Relaxed structures: P63mc CdSe(10-10) on P42/nmc HfO2(101)

3 cells of CdSe(10-10) on 4 of HfO2(101), with [0001] along [010]; the film is strained by +1.1% and −3.5% in the plane and +1.4% along its normal. The learned potential PET-MAD placed the film on the substrate, for up to three pairs of terminations. DFT then relaxed up to 6 Å on each side of the interface, with the rest of the substrate held and the rest of the film rigid, and the same atoms of each slab alone.

The interface (36 Cd, 56 Hf, 112 O and 36 Se atoms), relaxed in r2SCAN+rVV10:
240
Lattice="7.1284 0 0 0 12.53 0 0 0 56" pbc="T T F"
O 1.766 5.683 7.028
O 5.331 5.683 7.028
O 1.766 11.947 7.028
O 5.331 11.947 7.028
O 0 2.238 7.232
O 3.564 2.238 7.232
O 0 8.503 7.232
O 3.564 8.503 7.232
Hf 1.776 1.302 7.863
Hf 5.34 1.302 7.863
Hf 1.776 7.567 7.863
Hf 5.34 7.567 7.863
Hf 0.012 4.524 7.959
Hf 3.576 4.524 7.959
Hf 0.012 10.789 7.959
Hf 3.576 10.789 7.959
O 1.786 3.644 8.544
O 5.35 3.644 8.544
O 1.786 9.909 8.544
O 5.35 9.909 8.544
O 3.558 0.114 8.788
O 7.123 0.114 8.788
O 3.558 6.379 8.788
O 7.123 6.379 8.788
O 1.778 1.509 9.93
O 5.342 1.509 9.93
O 1.778 7.774 9.93
O 5.342 7.774 9.93
O 0.002 4.261 10.193
O 3.566 4.261 10.193
O 0.002 10.527 10.193
O 3.566 10.527 10.193
Hf 0.001 0.277 10.833
Hf 3.565 0.277 10.833
Hf 1.781 3.38 10.788
Hf 5.346 3.38 10.788
Hf 0.001 6.542 10.833
Hf 3.565 6.542 10.833
Hf 1.781 9.645 10.788
Hf 5.346 9.645 10.788
O 1.783 5.679 11.416
O 5.347 5.679 11.416
O 1.783 11.944 11.416
O 5.347 11.944 11.416
O 0 2.149 11.683
O 3.564 2.149 11.683
O 0 8.414 11.683
O 3.564 8.414 11.683
O 1.782 3.565 12.873
O 5.346 3.565 12.873
O 1.782 9.83 12.873
O 5.346 9.83 12.873
O 0 0.022 13.157
O 3.564 0.022 13.157
O 0 6.287 13.157
O 3.564 6.287 13.157
Hf 0 2.3 13.748
Hf 3.564 2.3 13.748
Hf 1.782 5.433 13.748
Hf 5.346 5.433 13.748
Hf 0 8.565 13.748
Hf 3.564 8.565 13.748
Hf 1.782 11.698 13.748
Hf 5.346 11.698 13.748
O 1.782 1.446 14.338
O 5.346 1.446 14.338
O 1.782 7.712 14.338
O 5.346 7.712 14.338
O 0 4.168 14.623
O 3.564 4.168 14.623
O 0 10.433 14.623
O 3.564 10.433 14.623
O 1.782 5.593 15.804
O 5.346 5.593 15.804
O 1.782 11.858 15.804
O 5.346 11.858 15.804
O 0 2.05 16.088
O 3.564 2.05 16.088
O 0 8.315 16.088
O 3.564 8.315 16.088
Hf 1.782 1.196 16.679
Hf 5.346 1.196 16.679
Hf 0 4.328 16.679
Hf 3.564 4.328 16.679
Hf 1.782 7.461 16.679
Hf 5.346 7.461 16.679
Hf 0 10.593 16.679
Hf 3.564 10.593 16.679
O 1.782 3.474 17.27
O 5.346 3.474 17.27
O 1.782 9.739 17.27
O 5.346 9.739 17.27
O 0 6.196 17.554
O 3.564 6.196 17.554
O 0 12.461 17.554
O 3.564 12.461 17.554
O 1.782 1.356 18.735
O 5.346 1.356 18.735
O 1.782 7.621 18.735
O 5.346 7.621 18.735
O 0 4.077 19.019
O 3.564 4.077 19.019
O 0 10.342 19.019
O 3.564 10.342 19.019
Hf 0 0.091 19.61
Hf 3.564 0.091 19.61
Hf 1.782 3.223 19.61
Hf 5.346 3.223 19.61
Hf 0 6.356 19.61
Hf 3.564 6.356 19.61
Hf 1.782 9.488 19.61
Hf 5.346 9.488 19.61
O 1.782 5.502 20.201
O 5.346 5.502 20.201
O 1.782 11.767 20.201
O 5.346 11.767 20.201
O 0 1.959 20.485
O 3.564 1.959 20.485
O 0 8.224 20.485
O 3.564 8.224 20.485
O 1.727 3.414 21.639
O 5.442 3.388 21.687
O 1.81 9.636 21.662
O 5.326 9.603 21.721
O 3.517 6.165 21.924
O 7.105 12.356 21.938
O 7.126 6.142 22.013
O 3.613 12.279 21.954
Hf 5.289 5.272 22.419
Hf 3.479 8.411 22.531
Hf 5.385 11.499 22.509
Hf 0.072 2.145 22.566
Hf 3.552 2.082 22.55
Hf 1.799 5.234 22.63
Hf 7.054 8.409 22.595
Hf 1.783 11.54 22.637
O 1.811 1.17 22.861
O 5.347 1.285 23.215
O 5.25 7.459 23.198
O 3.496 3.964 23.297
O 1.717 7.646 23.317
O 0.083 10.288 23.433
O 0.248 4.024 23.514
O 3.456 10.17 23.563
O 5.318 5.121 24.433
O 5.351 11.596 24.531
O 2.291 5.623 24.652
O 1.791 11.83 24.707
O 0.127 1.831 24.771
O 3.458 1.946 24.833
O 6.873 8.271 24.952
Hf 5.314 6.953 25.345
O 3.629 8.086 25.322
Hf 5.354 0.963 25.365
Hf 3.553 4.123 25.401
Hf 7.041 4.035 25.495
Hf 1.595 7.434 25.502
Hf 7.039 10.567 25.518
Hf 3.509 10.482 25.61
Hf 1.806 1.058 25.82
O 1.659 9.52 25.923
O 0.028 6.002 26.026
O 1.728 3.403 26.057
O 5.399 2.972 26.259
O 3.7 12.467 26.336
O 7.023 12.463 26.392
O 5.324 9.992 26.517
O 4.355 5.615 26.604
Se 1.971 6.585 28.305
Se 2.228 2.032 28.494
Cd 4.824 2.276 28.627
Se 2.321 10.594 28.578
Cd 4.517 6.296 28.724
Cd 4.929 10.557 28.698
Cd 1.355 4.335 29.56
Se 5.939 0.178 29.765
Se 5.823 4.323 29.847
Se 5.806 8.353 29.791
Cd 1.336 8.568 29.86
Cd 1.466 0.035 29.98
Se 2.208 4.295 32.126
Cd 5.007 0.121 32.231
Cd 4.846 4.293 32.336
Se 2.28 8.463 32.299
Cd 4.926 8.474 32.272
Se 2.366 0.117 32.399
Cd 1.353 2.201 33.571
Se 5.829 2.208 33.603
Cd 1.353 6.378 33.571
Se 5.829 6.384 33.603
Cd 1.353 10.554 33.571
Se 5.829 10.561 33.603
Se 2.268 2.202 36.054
Cd 4.917 2.208 36.087
Se 2.268 6.379 36.054
Cd 4.917 6.384 36.087
Se 2.268 10.555 36.054
Cd 4.917 10.561 36.087
Cd 1.353 0.113 37.372
Se 5.829 0.119 37.404
Cd 1.353 4.29 37.372
Se 5.829 4.296 37.404
Cd 1.353 8.466 37.372
Se 5.829 8.473 37.404
Se 2.268 0.114 39.855
Cd 4.917 0.119 39.888
Se 2.268 4.29 39.855
Cd 4.917 4.296 39.888
Se 2.268 8.467 39.855
Cd 4.917 8.473 39.888
Cd 1.353 2.201 41.173
Se 5.829 2.208 41.205
Cd 1.353 6.378 41.173
Se 5.829 6.384 41.205
Cd 1.353 10.554 41.173
Se 5.829 10.561 41.205
Se 2.268 2.202 43.656
Cd 4.917 2.208 43.688
Se 2.268 6.379 43.656
Cd 4.917 6.384 43.688
Se 2.268 10.555 43.656
Cd 4.917 10.561 43.688
Cd 1.305 0.112 44.918
Cd 1.305 4.289 44.918
Cd 1.305 8.465 44.918
Se 5.787 0.119 45.041
Se 5.787 4.296 45.041
Se 5.787 8.473 45.041
Se 2.193 0.113 47.419
Se 2.193 4.29 47.419
Se 2.193 8.466 47.419
Cd 4.909 0.115 47.578
Cd 4.909 4.292 47.578
Cd 4.909 8.468 47.578
Cd 0.811 2.2 48.111
Cd 0.811 6.377 48.111
Cd 0.811 10.554 48.111
Se 5.586 2.204 48.996
Se 5.586 6.38 48.996
Se 5.586 10.557 48.996

The strained slab of P63mc CdSe(10-10) alone (36 Cd and 36 Se atoms), relaxed in r2SCAN+rVV10:
72
Lattice="7.1284 0 0 0 12.53 0 0 0 34.56" pbc="T T F"
Se 2.003 2.217 6.915
Se 2.003 6.393 6.913
Se 2.003 10.57 6.915
Cd 4.356 2.216 7.802
Cd 4.356 6.393 7.801
Cd 4.357 10.569 7.799
Cd 1.326 0.129 8.331
Cd 1.325 4.306 8.33
Cd 1.324 8.481 8.331
Se 5.74 0.128 8.491
Se 5.74 4.305 8.493
Se 5.739 8.481 8.493
Se 2.206 0.126 10.869
Se 2.205 4.303 10.869
Se 2.205 8.479 10.868
Cd 4.852 0.129 10.991
Cd 4.85 4.306 10.993
Cd 4.851 8.483 10.992
Cd 1.338 2.213 12.222
Cd 1.338 6.39 12.222
Cd 1.338 10.566 12.222
Se 5.814 2.219 12.254
Se 5.814 6.396 12.254
Se 5.814 10.573 12.254
Se 2.253 2.214 14.705
Cd 4.902 2.219 14.737
Se 2.253 6.391 14.705
Cd 4.902 6.396 14.737
Se 2.253 10.567 14.705
Cd 4.902 10.573 14.737
Cd 1.338 0.125 16.023
Cd 1.338 4.301 16.023
Cd 1.338 8.478 16.023
Se 5.814 0.131 16.055
Se 5.814 4.308 16.055
Se 5.814 8.484 16.055
Se 2.253 0.126 18.506
Cd 4.902 0.131 18.538
Se 2.253 4.302 18.506
Cd 4.902 4.308 18.538
Se 2.253 8.479 18.506
Cd 4.902 8.484 18.538
Cd 1.338 2.213 19.824
Cd 1.338 6.39 19.824
Cd 1.338 10.566 19.824
Se 5.814 2.219 19.856
Se 5.814 6.396 19.856
Se 5.814 10.573 19.856
Se 2.253 2.214 22.307
Cd 4.902 2.219 22.339
Se 2.253 6.391 22.307
Cd 4.902 6.396 22.339
Se 2.253 10.567 22.307
Cd 4.902 10.573 22.339
Cd 1.29 0.124 23.569
Cd 1.29 4.301 23.569
Cd 1.29 8.477 23.569
Se 5.772 0.131 23.692
Se 5.772 4.308 23.692
Se 5.772 8.484 23.692
Se 2.178 0.125 26.07
Se 2.178 4.301 26.07
Se 2.178 8.478 26.07
Cd 4.894 0.127 26.229
Cd 4.894 4.303 26.229
Cd 4.894 8.48 26.229
Cd 0.796 2.212 26.761
Cd 0.796 6.389 26.761
Cd 0.796 10.566 26.761
Se 5.571 2.215 27.647
Se 5.571 6.392 27.647
Se 5.571 10.569 27.647
